Relaxed structures from a DFT study of cyclo[CCCHCHCHCH] adsorbed on Rh(211)

They can include metastable forms and reference structures, such as a clean host or a free molecule. Learned potentials proposed many of the starting structures, and made any amorphous part.

A slab (C6H4Rh72), relaxed in rev-vdW-DF2 with the first 36 atoms held:
82
Lattice="10.4379 0 0 -2.0876 10.227 0 0 0 25" pbc="T T F"
Rh 9.394 0.852 6
Rh 7.307 2.557 6
Rh 5.219 4.261 6
Rh 3.131 5.966 6
Rh 1.044 7.67 6
Rh -1.044 9.375 6
Rh 3.479 0 6.778
Rh 1.392 1.704 6.778
Rh -0.696 3.409 6.778
Rh 7.654 5.114 6.778
Rh 5.567 6.818 6.778
Rh 3.479 8.523 6.778
Rh 5.915 0.852 7.556
Rh 3.827 2.557 7.556
Rh 1.74 4.261 7.556
Rh -0.348 5.966 7.556
Rh 8.002 7.67 7.556
Rh 5.915 9.375 7.556
Rh 0 0 8.334
Rh 8.35 1.704 8.334
Rh 6.263 3.409 8.334
Rh 4.175 5.114 8.334
Rh 2.088 6.818 8.334
Rh 0 8.523 8.334
Rh 2.436 0.852 9.112
Rh 0.348 2.557 9.112
Rh 8.698 4.261 9.112
Rh 6.611 5.966 9.112
Rh 4.523 7.67 9.112
Rh 2.436 9.375 9.112
Rh 6.959 0 9.89
Rh 4.871 1.704 9.89
Rh 2.783 3.409 9.89
Rh 0.696 5.114 9.89
Rh -1.392 6.818 9.89
Rh 6.959 8.523 9.89
Rh 9.387 0.837 10.648
Rh 7.297 2.539 10.646
Rh 5.2 4.238 10.647
Rh 3.116 5.953 10.646
Rh 1.03 7.66 10.648
Rh -1.058 9.357 10.656
Rh 1.375 1.681 11.404
Rh 9.726 3.389 11.397
Rh 7.624 5.08 11.406
Rh 5.54 6.782 11.406
Rh 3.462 8.502 11.397
Rh 1.372 10.206 11.404
Rh 5.914 0.856 12.182
Rh 3.819 2.547 12.191
Rh 1.744 4.261 12.182
Rh -0.347 5.97 12.174
Rh 7.995 7.662 12.184
Rh 5.919 9.377 12.174
Rh -0.001 0.004 13.033
Rh 8.352 1.705 13.014
Rh 2.088 6.82 13.014
Rh 0.004 8.522 13.033
Rh 6.311 3.427 13.082
Rh 4.183 5.164 13.082
Rh 2.422 0.836 13.707
Rh 0.341 2.539 13.695
Rh 8.73 4.261 13.705
Rh 6.639 6.001 13.742
Rh 4.517 7.701 13.705
Rh 2.42 9.364 13.695
Rh 0.648 5.08 14.412
Rh 9.04 6.79 14.42
Rh 6.932 8.511 14.42
Rh 4.848 10.174 14.412
Rh 4.861 1.615 14.497
Rh 2.697 3.382 14.497
C 5.609 3.611 14.952
C 4.504 4.513 14.952
C 5.893 2.803 16.101
C 3.656 4.63 16.101
H 6.868 2.326 16.23
H 2.993 5.49 16.23
C 4.973 2.863 17.195
C 3.898 3.741 17.195
H 5.147 2.222 18.061
H 3.235 3.783 18.061

A slab (C6H4Rh72), relaxed in rev-vdW-DF2 with the first 36 atoms held:
82
Lattice="10.4379 0 0 -2.0876 10.227 0 0 0 25" pbc="T T F"
Rh 9.394 0.852 6
Rh 7.307 2.557 6
Rh 5.219 4.261 6
Rh 3.131 5.966 6
Rh 1.044 7.67 6
Rh -1.044 9.375 6
Rh 3.479 0 6.778
Rh 1.392 1.704 6.778
Rh -0.696 3.409 6.778
Rh 7.654 5.114 6.778
Rh 5.567 6.818 6.778
Rh 3.479 8.523 6.778
Rh 5.915 0.852 7.556
Rh 3.827 2.557 7.556
Rh 1.74 4.261 7.556
Rh -0.348 5.966 7.556
Rh 8.002 7.67 7.556
Rh 5.915 9.375 7.556
Rh 0 0 8.334
Rh 8.35 1.704 8.334
Rh 6.263 3.409 8.334
Rh 4.175 5.114 8.334
Rh 2.088 6.818 8.334
Rh 0 8.523 8.334
Rh 2.436 0.852 9.112
Rh 0.348 2.557 9.112
Rh 8.698 4.261 9.112
Rh 6.611 5.966 9.112
Rh 4.523 7.67 9.112
Rh 2.436 9.375 9.112
Rh 6.959 0 9.89
Rh 4.871 1.704 9.89
Rh 2.783 3.409 9.89
Rh 0.696 5.114 9.89
Rh -1.392 6.818 9.89
Rh 6.959 8.523 9.89
Rh 9.386 0.843 10.647
Rh 3.122 5.96 10.649
Rh 1.053 7.683 10.632
Rh -1.051 9.365 10.643
Rh 7.285 2.55 10.658
Rh 5.204 4.238 10.685
Rh 1.365 1.696 11.441
Rh 9.735 3.392 11.401
Rh 7.639 5.095 11.394
Rh 5.543 6.794 11.391
Rh 3.461 8.503 11.398
Rh 1.369 10.213 11.409
Rh -0.314 5.986 12.145
Rh 5.909 0.845 12.19
Rh 3.838 2.548 12.213
Rh 1.724 4.24 12.185
Rh 8.007 7.667 12.163
Rh 5.912 9.361 12.167
Rh 8.331 1.663 12.985
Rh 2.083 6.807 13.042
Rh 0.001 8.518 13.024
Rh -2.073 10.195 12.996
Rh 4.157 5.108 13.052
Rh 6.252 3.416 13.155
Rh 2.413 0.84 13.723
Rh 8.714 4.382 13.701
Rh 6.583 6.006 13.683
Rh 4.499 7.65 13.694
Rh 2.403 9.351 13.693
Rh 0.223 2.485 13.927
Rh 2.691 3.351 14.423
Rh 0.679 5.097 14.417
Rh 9.029 6.829 14.408
Rh 6.947 8.468 14.406
Rh 4.827 1.602 14.514
Rh 4.849 10.114 14.481
C 7.947 3.08 14.918
C 8.855 1.975 14.981
C 6.644 3.122 15.524
C 8.44 0.846 15.816
H 6.19 4.086 15.769
H 9.198 0.152 16.201
C 6.187 1.939 16.217
C 7.122 0.841 16.401
H 5.394 2.053 16.968
H 6.901 0.115 17.189

A slab (C6H4Rh72), relaxed in rev-vdW-DF2 with the first 36 atoms held:
82
Lattice="10.4379 0 0 -2.0876 10.227 0 0 0 25" pbc="T T F"
Rh 9.394 0.852 6
Rh 7.307 2.557 6
Rh 5.219 4.261 6
Rh 3.131 5.966 6
Rh 1.044 7.67 6
Rh -1.044 9.375 6
Rh 3.479 0 6.778
Rh 1.392 1.704 6.778
Rh -0.696 3.409 6.778
Rh 7.654 5.114 6.778
Rh 5.567 6.818 6.778
Rh 3.479 8.523 6.778
Rh 5.915 0.852 7.556
Rh 3.827 2.557 7.556
Rh 1.74 4.261 7.556
Rh -0.348 5.966 7.556
Rh 8.002 7.67 7.556
Rh 5.915 9.375 7.556
Rh 0 0 8.334
Rh 8.35 1.704 8.334
Rh 6.263 3.409 8.334
Rh 4.175 5.114 8.334
Rh 2.088 6.818 8.334
Rh 0 8.523 8.334
Rh 2.436 0.852 9.112
Rh 0.348 2.557 9.112
Rh 8.698 4.261 9.112
Rh 6.611 5.966 9.112
Rh 4.523 7.67 9.112
Rh 2.436 9.375 9.112
Rh 6.959 0 9.89
Rh 4.871 1.704 9.89
Rh 2.783 3.409 9.89
Rh 0.696 5.114 9.89
Rh -1.392 6.818 9.89
Rh 6.959 8.523 9.89
Rh 9.392 0.834 10.646
Rh 7.309 2.533 10.633
Rh 5.206 4.246 10.64
Rh 3.107 5.963 10.633
Rh 1.027 7.664 10.646
Rh -1.05 9.367 10.651
Rh 1.38 1.682 11.408
Rh 9.733 3.39 11.407
Rh 7.629 5.091 11.413
Rh 5.55 6.788 11.413
Rh 3.463 8.51 11.407
Rh 1.372 10.211 11.408
Rh 5.913 0.871 12.189
Rh 3.816 2.544 12.199
Rh 1.758 4.264 12.189
Rh -0.348 5.975 12.174
Rh 7.98 7.643 12.2
Rh 5.923 9.377 12.174
Rh 8.374 1.705 13.012
Rh 6.286 3.391 13.007
Rh 4.153 5.133 13.007
Rh 2.083 6.841 13.012
Rh -0.006 8.521 13.04
Rh 8.35 10.221 13.04
Rh 2.426 0.841 13.708
Rh 0.364 2.552 13.708
Rh 8.736 4.253 13.707
Rh 4.507 7.705 13.707
Rh 2.428 9.389 13.708
Rh 6.592 5.943 13.965
Rh 0.659 5.095 14.41
Rh 9.034 6.776 14.426
Rh 6.92 8.502 14.426
Rh 4.86 10.187 14.41
Rh 4.892 1.668 14.535
Rh 2.743 3.422 14.535
C 5.986 4.087 14.894
C 4.894 4.978 14.894
C 6.062 2.991 15.844
C 3.806 4.833 15.845
H 7.014 2.525 16.104
H 3.159 5.673 16.105
C 4.857 2.676 16.553
C 3.739 3.59 16.553
H 4.869 1.883 17.304
H 2.96 3.443 17.306

A slab (C6H4Rh72), relaxed in rev-vdW-DF2 with the first 36 atoms held:
82
Lattice="10.4379 0 0 -2.0876 10.227 0 0 0 25" pbc="T T F"
Rh 9.394 0.852 6
Rh 7.307 2.557 6
Rh 5.219 4.261 6
Rh 3.131 5.966 6
Rh 1.044 7.67 6
Rh -1.044 9.375 6
Rh 3.479 0 6.778
Rh 1.392 1.704 6.778
Rh -0.696 3.409 6.778
Rh 7.654 5.114 6.778
Rh 5.567 6.818 6.778
Rh 3.479 8.523 6.778
Rh 5.915 0.852 7.556
Rh 3.827 2.557 7.556
Rh 1.74 4.261 7.556
Rh -0.348 5.966 7.556
Rh 8.002 7.67 7.556
Rh 5.915 9.375 7.556
Rh 0 0 8.334
Rh 8.35 1.704 8.334
Rh 6.263 3.409 8.334
Rh 4.175 5.114 8.334
Rh 2.088 6.818 8.334
Rh 0 8.523 8.334
Rh 2.436 0.852 9.112
Rh 0.348 2.557 9.112
Rh 8.698 4.261 9.112
Rh 6.611 5.966 9.112
Rh 4.523 7.67 9.112
Rh 2.436 9.375 9.112
Rh 6.959 0 9.89
Rh 4.871 1.704 9.89
Rh 2.783 3.409 9.89
Rh 0.696 5.114 9.89
Rh -1.392 6.818 9.89
Rh 6.959 8.523 9.89
Rh 7.296 2.544 10.649
Rh -1.058 9.361 10.65
Rh 9.385 0.831 10.66
Rh 5.205 4.243 10.656
Rh 3.122 5.947 10.657
Rh 1.032 7.659 10.651
Rh 1.358 1.665 11.411
Rh 9.723 3.382 11.395
Rh 7.637 5.092 11.4
Rh 5.547 6.792 11.398
Rh 3.464 8.496 11.395
Rh 1.372 10.208 11.393
Rh 5.914 0.85 12.174
Rh 3.821 2.552 12.177
Rh 1.735 4.258 12.176
Rh -0.351 5.971 12.176
Rh 8.002 7.671 12.174
Rh 5.913 9.368 12.184
Rh 8.348 1.691 13.014
Rh 6.271 3.404 13.041
Rh 4.179 5.112 13.037
Rh 2.079 6.809 13.028
Rh 0.024 8.527 13.004
Rh -2.074 10.225 13.161
Rh 2.461 0.859 13.709
Rh 0.338 2.586 13.705
Rh 8.69 4.243 13.693
Rh 6.599 5.937 13.691
Rh 4.501 7.654 13.697
Rh 2.436 9.362 13.69
Rh 4.85 1.668 14.415
Rh 2.759 3.388 14.414
Rh 0.655 5.091 14.417
Rh 9.026 6.832 14.439
Rh 4.818 10.188 14.413
Rh 6.854 8.457 14.477
C -1.983 9.77 15.163
C -1.59 8.465 15.605
H 10.016 1.562 15.832
C -0.033 0.58 16.136
C -1.287 8.25 16.977
H -0.991 7.255 17.321
C 0.305 0.351 17.457
C -1.356 9.3 17.876
H 0.219 1.16 18.185
H -1.107 9.131 18.926

A slab (C6H4Rh72), relaxed in rev-vdW-DF2 with the first 36 atoms held:
82
Lattice="10.4379 0 0 -2.0876 10.227 0 0 0 25" pbc="T T F"
Rh 9.394 0.852 6
Rh 7.307 2.557 6
Rh 5.219 4.261 6
Rh 3.131 5.966 6
Rh 1.044 7.67 6
Rh -1.044 9.375 6
Rh 3.479 0 6.778
Rh 1.392 1.704 6.778
Rh -0.696 3.409 6.778
Rh 7.654 5.114 6.778
Rh 5.567 6.818 6.778
Rh 3.479 8.523 6.778
Rh 5.915 0.852 7.556
Rh 3.827 2.557 7.556
Rh 1.74 4.261 7.556
Rh -0.348 5.966 7.556
Rh 8.002 7.67 7.556
Rh 5.915 9.375 7.556
Rh 0 0 8.334
Rh 8.35 1.704 8.334
Rh 6.263 3.409 8.334
Rh 4.175 5.114 8.334
Rh 2.088 6.818 8.334
Rh 0 8.523 8.334
Rh 2.436 0.852 9.112
Rh 0.348 2.557 9.112
Rh 8.698 4.261 9.112
Rh 6.611 5.966 9.112
Rh 4.523 7.67 9.112
Rh 2.436 9.375 9.112
Rh 6.959 0 9.89
Rh 4.871 1.704 9.89
Rh 2.783 3.409 9.89
Rh 0.696 5.114 9.89
Rh -1.392 6.818 9.89
Rh 6.959 8.523 9.89
Rh 9.388 0.839 10.648
Rh 5.208 4.248 10.635
Rh 3.121 5.963 10.637
Rh 1.04 7.664 10.644
Rh -1.047 9.368 10.647
Rh 7.293 2.541 10.653
Rh 1.377 1.674 11.405
Rh 9.719 3.383 11.394
Rh 7.627 5.091 11.409
Rh 5.557 6.79 11.434
Rh 1.384 10.2 11.406
Rh 3.481 8.493 11.455
Rh 5.908 0.861 12.204
Rh 3.822 2.539 12.17
Rh 1.708 4.255 12.155
Rh -0.35 5.975 12.156
Rh 7.99 7.661 12.173
Rh 5.893 9.345 12.196
Rh 8.336 1.69 13.028
Rh 6.267 3.427 13.031
Rh 4.158 5.119 12.954
Rh 2.06 6.817 12.986
Rh 0.012 8.532 13.031
Rh 8.348 10.221 13.028
Rh 2.452 0.811 13.716
Rh 0.3 2.521 13.695
Rh 8.741 4.241 13.681
Rh 2.442 9.389 13.723
Rh 6.723 5.974 13.882
Rh 4.507 7.577 13.967
Rh 2.672 3.325 14.393
Rh 0.66 5.062 14.402
Rh -1.312 6.818 14.405
Rh 6.98 8.565 14.418
Rh 4.836 10.198 14.433
Rh 4.898 1.813 14.497
C 5.339 3.893 14.968
C 4.086 4.622 14.953
C 3.897 5.951 15.532
C 6.446 4.599 15.605
H 2.887 6.263 15.812
H 7.337 4.042 15.914
C 6.309 5.968 16.027
C 5.024 6.653 16.029
H 7.109 6.393 16.64
H 4.89 7.504 16.701
